Relaxed structures: Mo(110) on TiO2(001) (anatase structure)

The metal film is strained to fit the substrate, and the learned potential PET-MAD placed it. DFT then relaxed the substrate's upper half and the film's two nearest planes, with the rest of the film rigid.

The substrate's slab alone (40 O and 20 Ti atoms), relaxed in r2SCAN+rVV10:
60
Lattice="3.7757 3.7757 0 -7.5513 11.327 0 0 0 27.8753" pbc="T T F"
O 0.001 1.686 5.5
O 0.001 5.462 5.5
O -3.775 9.238 5.5
O 0.001 9.238 5.5
O -3.775 13.013 5.5
Ti 0.001 0.037 6.056
Ti 0.001 3.813 6.056
Ti -3.775 7.588 6.056
Ti 0.001 7.588 6.056
Ti -3.775 11.364 6.056
O -1.887 3.582 6.418
O 1.888 3.582 6.418
O -1.887 7.357 6.418
O -5.663 11.133 6.418
O -1.887 11.133 6.418
O 0.001 0.092 7.98
O 0.001 3.867 7.98
O -3.775 7.643 7.98
O 0 7.643 7.98
O -3.775 11.419 7.98
Ti -1.887 3.743 8.373
Ti 1.889 3.743 8.373
Ti -1.887 7.518 8.373
Ti -5.662 11.294 8.373
Ti -1.887 11.294 8.373
O 1.888 1.888 8.784
O -1.888 5.663 8.784
O 1.888 5.663 8.784
O -5.664 9.439 8.784
O -1.888 9.439 8.784
O -1.95 3.802 10.347
O -1.877 7.545 10.35
O -1.965 11.298 10.341
O 2.083 3.81 10.373
O -5.769 11.309 10.38
Ti 1.951 5.642 10.731
Ti -1.911 5.654 10.757
Ti -5.755 9.379 10.82
Ti -1.958 9.416 10.78
Ti -5.609 13.152 10.779
O 0.041 2.342 11.088
O 0.069 5.718 11.148
O -3.785 5.741 11.164
O -3.834 9.431 11.18
O -3.843 13.181 11.245
O -1.844 5.63 12.701
O -5.714 8.932 12.682
O -1.905 9.174 12.696
O 2.036 5.615 12.751
O -5.854 12.864 12.755
Ti 0.041 2.38 12.945
Ti 0.036 5.826 13.029
Ti -3.851 9.093 13.112
Ti -0.019 9.375 13.072
Ti -3.859 12.547 13.299
O 0.111 3.991 13.645
O 0.095 7.512 13.653
O -3.791 7.251 13.766
O -3.899 10.685 13.863
O -3.826 13.634 14.5

The substrate's slab alone (40 O and 20 Ti atoms), relaxed in r2SCAN+rVV10:
60
Lattice="3.7757 3.7757 0 -7.5513 11.327 0 0 0 27.8753" pbc="T T F"
O 0.001 1.686 5.5
O 0.001 5.462 5.5
O -3.775 9.238 5.5
O 0.001 9.238 5.5
O -3.775 13.013 5.5
Ti 0.001 0.037 6.056
Ti 0.001 3.813 6.056
Ti -3.775 7.588 6.056
Ti 0.001 7.588 6.056
Ti -3.775 11.364 6.056
O -1.887 3.582 6.418
O 1.888 3.582 6.418
O -1.887 7.357 6.418
O -5.663 11.133 6.418
O -1.887 11.133 6.418
O 0.001 0.092 7.98
O 0.001 3.867 7.98
O -3.775 7.643 7.98
O 0 7.643 7.98
O -3.775 11.419 7.98
Ti -1.887 3.743 8.373
Ti 1.889 3.743 8.373
Ti -1.887 7.518 8.373
Ti -5.662 11.294 8.373
Ti -1.887 11.294 8.373
O 1.888 1.888 8.784
O -1.888 5.663 8.784
O 1.888 5.663 8.784
O -5.664 9.439 8.784
O -1.888 9.439 8.784
O -1.888 3.776 10.367
O 1.888 3.776 10.367
O -1.888 7.551 10.367
O -5.663 11.327 10.367
O -1.888 11.327 10.367
Ti -1.888 5.63 10.777
Ti 1.888 5.63 10.777
Ti -5.663 9.406 10.777
Ti -1.888 9.406 10.777
Ti -5.663 13.181 10.777
O 0 1.979 11.169
O -3.776 5.755 11.169
O 0 5.755 11.169
O -3.776 9.531 11.169
O -3.776 13.306 11.169
O -1.887 5.468 12.731
O 1.888 5.468 12.731
O -5.663 9.244 12.731
O -1.888 9.244 12.731
O -5.663 13.02 12.731
Ti 0 1.923 13.093
Ti -3.775 5.699 13.093
Ti 0 5.699 13.093
Ti -3.775 9.474 13.093
Ti -3.775 13.25 13.093
O 0.001 3.572 13.649
O -3.775 7.348 13.649
O 0.001 7.348 13.649
O -3.775 11.124 13.649
O -3.775 14.899 13.649

The strained film alone (40 Mo atoms), relaxed in r2SCAN+rVV10:
40
Lattice="3.7757 3.7757 0 -7.5513 11.327 0 0 0 27.8753" pbc="T T F"
Mo 0.374 0.737 16.005
Mo 1.129 3.38 16.005
Mo -1.136 4.89 16.005
Mo 1.884 6.023 16.005
Mo -3.402 6.401 16.005
Mo -0.381 7.533 16.005
Mo -2.646 9.044 16.005
Mo -4.912 10.554 16.005
Mo -1.891 11.687 16.005
Mo -4.157 13.197 16.005
Mo -0.384 2.818 18.123
Mo 2.637 3.951 18.123
Mo -2.649 4.328 18.123
Mo 0.372 5.461 18.123
Mo -1.894 6.971 18.123
Mo -4.159 8.482 18.123
Mo -1.139 9.614 18.123
Mo -6.425 9.992 18.123
Mo -3.404 11.124 18.123
Mo -5.67 12.635 18.123
Mo 0.368 0.741 20.354
Mo 1.123 3.384 20.354
Mo -1.143 4.895 20.354
Mo 1.878 6.027 20.354
Mo -3.408 6.405 20.354
Mo -0.387 7.537 20.354
Mo -2.653 9.048 20.354
Mo -4.918 10.558 20.354
Mo -1.898 11.691 20.354
Mo -4.163 13.201 20.354
Mo -0.387 2.818 22.576
Mo 2.633 3.951 22.576
Mo -2.653 4.328 22.576
Mo 0.368 5.461 22.576
Mo -1.898 6.971 22.576
Mo -4.163 8.481 22.576
Mo -1.143 9.614 22.576
Mo -6.428 9.992 22.576
Mo -3.408 11.124 22.576
Mo -5.673 12.635 22.576
